Relaxed surfaces of TiCu (P4/nmm)

Miller indices refer to the conventional cell with roughly a = 3.1 Å, c = 5.9 Å. A slab's termination, or an adsorbate's site, needn't be the most stable one. Unless it was free, the lattice is the bulk crystal's, which may come from another functional.

A (110) slab (8 Cu and 8 Ti atoms), relaxed in r2SCAN:
16
Lattice="4.3845 0 0 0 5.8681 0 0 0 21.2768" pbc="T T F"
Ti 0 0.932 7.439
Cu 2.192 2.26 7.399
Cu 0 3.608 7.399
Ti 2.192 4.937 7.439
Ti 2.192 0.834 9.514
Ti 0 5.034 9.514
Cu 0 2.285 9.566
Cu 2.192 3.583 9.566
Cu 2.192 2.285 11.711
Cu 0 3.583 11.711
Ti 0 0.834 11.763
Ti 2.192 5.034 11.763
Ti 2.192 0.932 13.838
Ti 0 4.937 13.838
Cu 0 2.26 13.877
Cu 2.192 3.608 13.877

A (110) slab with Cl added as an adsorbate (1 Cl, 16 Cu and 16 Ti atoms), relaxed in r2SCAN with the first 16 atoms held:
33
Lattice="4.3845 5.8681 0 -4.3845 5.8681 0 0 0 21.2768" pbc="T T F"
Cu 0 3.608 6.149
Cu -2.192 8.129 6.149
Cu 2.192 8.129 6.149
Cu 0 9.476 6.149
Ti 0 0.932 6.189
Ti -2.192 4.937 6.189
Ti 2.192 4.937 6.189
Ti 0 6.8 6.189
Cu 0 2.285 8.316
Cu -2.192 3.583 8.316
Cu 2.192 3.583 8.316
Ti 0 5.034 8.264
Ti -2.192 6.703 8.264
Ti 2.192 6.703 8.264
Cu 0 8.153 8.316
Ti 0 10.902 8.264
Cu -2.186 8.13 10.415
Cu -0.007 9.474 10.415
Ti -0.003 0.854 10.495
Cu 0.012 3.603 10.489
Ti -2.19 5.014 10.495
Ti 2.195 5.064 10.541
Ti -0.003 6.672 10.541
Cu 2.18 8.133 10.489
Cu 2.199 3.52 12.538
Cu -0.007 8.217 12.538
Cu -0.019 2.229 12.615
Cu -2.174 3.639 12.615
Ti -2.184 6.755 12.561
Ti -0.008 10.85 12.561
Ti 0.056 4.912 12.737
Ti 2.136 6.824 12.737
Cl 1.096 5.868 14.704

A (110) slab with Cl added as an adsorbate (1 Cl, 16 Cu and 16 Ti atoms), relaxed in r2SCAN with the first 16 atoms held:
33
Lattice="4.3845 5.8681 0 -4.3845 5.8681 0 0 0 21.2768" pbc="T T F"
Cu 0 3.608 6.149
Cu -2.192 8.129 6.149
Cu 2.192 8.129 6.149
Cu 0 9.476 6.149
Ti 0 0.932 6.189
Ti -2.192 4.937 6.189
Ti 2.192 4.937 6.189
Ti 0 6.8 6.189
Cu 0 2.285 8.316
Cu -2.192 3.583 8.316
Cu 2.192 3.583 8.316
Ti 0 5.034 8.264
Ti -2.192 6.703 8.264
Ti 2.192 6.703 8.264
Cu 0 8.153 8.316
Ti 0 10.902 8.264
Cu -2.192 8.115 10.406
Cu 2.192 8.155 10.446
Ti 0.006 0.83 10.525
Cu 0.005 3.606 10.477
Ti -2.192 5.009 10.495
Ti 2.192 5.069 10.511
Ti -0.006 6.698 10.525
Cu -0.005 9.474 10.477
Cu 2.192 3.424 12.496
Cu 0.002 2.278 12.607
Cu -2.192 3.696 12.619
Ti -2.192 6.702 12.586
Cu -0.002 8.147 12.607
Ti 0.122 4.951 12.675
Ti 2.192 6.908 12.654
Ti -0.122 10.819 12.675
Cl 2.192 5.522 14.546
